Relaxed crystal structures

SrGeSe2 (Cc), relaxed in r2SCAN+rVV10:
{"group": "Cc", "cell": {"a": 13.846, "b": 6.156, "c": 6.114, "beta": 118.31}, "sites": [["Sr", "4a", 0.25, 0.2486, 0.75], ["Ge", "4a", 0.0156, 0.215, 0.0248], ["Se", "4a", 0.0002, 0.1926, 0.4298], ["Se", "4a", 0.2249, 0.2484, 0.2247]]}
